Relaxed structures from a DFT study of Ruddlesden-Popper Sr5Ti4O13; (001) film clamped to the lattice of SrMoO3

They can include metastable forms, forms that only their symmetry keeps from distorting, and reference structures, such as a clean host or a free molecule. Many lattices were held, and may come from another functional. Learned potentials proposed many of the starting structures, and made any amorphous part.

A crystal, started in the Ruddlesden–Popper n = 4 structure (Sr5Ti4O13), loosely relaxed in PBEsol while clamped as a (001) film:
{"group": "Aem2", "cell": {"a": 5.588, "b": 35.393, "c": 5.588}, "sites": [["O", "4c", 0.2715, 0.25, 0.7541], ["O", "8d", 0.0009, 0.1977, 0.4999], ["O", "8d", 0.0017, 0.0853, 0.4967], ["O", "8d", 0.2319, 0.1412, 0.7537], ["O", "8d", 0.2602, 0.0315, 0.7516], ["O", "8d", 0.4979, 0.0882, 0.4972], ["O", "8d", 0.498, 0.1934, 0.4986], ["Sr", "4c", 0.2516, 0.25, 0.2283], ["Sr", "8d", 0.2486, 0.1422, 0.2293], ["Sr", "8d", 0.255, 0.0377, 0.2354], ["Ti", "8d", 0.2487, 0.0857, 0.7299], ["Ti", "8d", 0.2502, 0.1954, 0.7257]]}

A crystal, started in the Ruddlesden–Popper n = 4 structure (26 O, 10 Sr and 8 Ti atoms), loosely relaxed in PBEsol while clamped as a (001) film:
44
Lattice="3.9511 3.9511 0 3.9511 -3.9511 0 -1.9685 -2.0061 -17.6913" pbc="T T T"
Sr 3.913 -3.968 -17.682
O 5.855 -2.083 -17.683
O 2.175 -1.956 -17.683
Sr 3.908 -0.031 -17.689
O 0.053 -2.076 -15.882
O 2.071 -4.004 -15.822
Ti 1.918 -1.951 -15.755
Ti 5.871 -1.945 -15.749
O 1.957 -0.052 -15.692
O 4.003 -1.96 -15.631
Sr 3.905 -3.93 -13.866
Sr 3.912 0.031 -13.868
O 1.919 -2.109 -13.833
O 2.157 1.985 -13.831
O 3.995 -2.01 -12
O 2.004 -0.047 -11.973
Ti 1.931 -1.95 -11.868
Ti 5.893 -1.946 -11.872
O 1.997 -3.995 -11.844
O 0.04 -2.002 -11.812
Sr 3.956 -3.913 -10.172
Sr 3.915 -0.024 -10.171
O 2.117 -1.96 -9.953
O 1.938 1.851 -9.954
O 3.9 -3.998 -7.724
O 4.089 0.049 -7.725
Sr 1.955 -2.045 -7.504
Sr 5.928 -1.982 -7.508
O 2.013 -0.015 -5.87
O 3.981 -1.975 -5.814
Ti -0.031 -0.059 -5.804
Ti 3.91 -0.06 -5.812
O 5.967 -0.004 -5.673
O 3.971 1.975 -5.723
Sr 1.944 -2.022 -3.813
O 3.883 -0.042 -3.844
O 0.173 0.057 -3.845
Sr 1.942 1.923 -3.808
O 5.975 -0.056 -2.046
O 4.044 1.981 -1.974
Ti 3.892 -4.007 -1.93
O 3.931 -1.969 -1.862
Ti 3.89 -0.049 -1.916
O 2.024 0.06 -1.792

A crystal, started in the Ruddlesden–Popper n = 4 structure (Sr5Ti4O13), relaxed in PBEsol while clamped as a (001) film:
{"group": "Cmc2_1", "cell": {"a": 35.363, "b": 5.588, "c": 5.588}, "sites": [["O", "4a", 0, 0.278, 0.0156], ["O", "8b", 0.0515, 0.0013, 0.7611], ["O", "8b", 0.0573, 0.4979, 0.7601], ["O", "8b", 0.1088, 0.2244, 0.0151], ["O", "8b", 0.1609, 0.4976, 0.7585], ["O", "8b", 0.1656, 0.0018, 0.7582], ["O", "8b", 0.2185, 0.2712, 0.0131], ["Sr", "4a", 0, 0.2515, 0.4901], ["Sr", "8b", 0.1079, 0.2485, 0.491], ["Sr", "8b", 0.2124, 0.2567, 0.4967], ["Ti", "8b", 0.0546, 0.2501, 0.987], ["Ti", "8b", 0.1643, 0.2491, 0.9911]]}

A crystal, started in the Ruddlesden–Popper n = 4 structure (Sr5Ti4O13), relaxed in r2SCAN+rVV10 while clamped as a (001) film:
{"group": "Cmc2_1", "cell": {"a": 35.467, "b": 5.602, "c": 5.602}, "sites": [["O", "4a", 0, 0.2661, 0.0143], ["O", "8b", 0.0527, 0.0019, 0.7605], ["O", "8b", 0.056, 0.498, 0.7603], ["O", "8b", 0.1088, 0.2357, 0.0136], ["O", "8b", 0.1618, 0.4977, 0.7582], ["O", "8b", 0.1644, 0.0019, 0.7581], ["O", "8b", 0.2183, 0.2612, 0.0112], ["Sr", "4a", 0, 0.2511, 0.4917], ["Sr", "8b", 0.1078, 0.2489, 0.4929], ["Sr", "8b", 0.2124, 0.2534, 0.4977], ["Ti", "8b", 0.0545, 0.2501, 0.9876], ["Ti", "8b", 0.1641, 0.2495, 0.9918]]}

A crystal, started in the Ruddlesden–Popper n = 4 structure (Sr5Ti4O13), relaxed in LDA while clamped as a (001) film:
{"group": "Cmc2_1", "cell": {"a": 34.999, "b": 5.542, "c": 5.542}, "sites": [["O", "4a", 0, 0.2818, 0.0147], ["O", "8b", 0.0511, 0.0015, 0.7588], ["O", "8b", 0.0578, 0.4987, 0.7588], ["O", "8b", 0.1089, 0.2211, 0.0141], ["O", "8b", 0.1606, 0.4979, 0.7568], ["O", "8b", 0.1659, 0.0012, 0.757], ["O", "8b", 0.2187, 0.2737, 0.0123], ["Sr", "4a", 0, 0.2512, 0.4915], ["Sr", "8b", 0.1079, 0.2485, 0.4929], ["Sr", "8b", 0.2123, 0.2571, 0.4981], ["Ti", "8b", 0.0546, 0.2502, 0.9891], ["Ti", "8b", 0.1643, 0.249, 0.9938]]}
